Relaxed crystal structures

YbIr2Ge2 (P4/nmm), relaxed in r2SCAN:
{"group": "P4/nmm", "origin": 2, "cell": {"a": 4.178, "c": 10.179}, "sites": [["Yb", "2c", 0.25, 0.25, 0.2478], ["Ir", "2a", 0.75, 0.25, 0], ["Ir", "2c", 0.25, 0.25, 0.6297], ["Ge", "2b", 0.75, 0.25, 0.5], ["Ge", "2c", 0.25, 0.25, 0.8694]]}

YbRh2Ge2 (P4/nmm), relaxed in PBEsol:
{"group": "P4/nmm", "origin": 2, "cell": {"a": 4.15, "c": 10.021}, "sites": [["Yb", "2c", 0.25, 0.25, 0.2501], ["Rh", "2a", 0.75, 0.25, 0], ["Rh", "2c", 0.25, 0.25, 0.6295], ["Ge", "2b", 0.75, 0.25, 0.5], ["Ge", "2c", 0.25, 0.25, 0.8703]]}

LuIr2Ge2 (P4/nmm), relaxed in r2SCAN:
{"group": "P4/nmm", "origin": 2, "cell": {"a": 4.142, "c": 10.16}, "sites": [["Lu", "2c", 0.25, 0.25, 0.2488], ["Ir", "2a", 0.75, 0.25, 0], ["Ir", "2c", 0.25, 0.25, 0.6322], ["Ge", "2b", 0.75, 0.25, 0.5], ["Ge", "2c", 0.25, 0.25, 0.8671]]}
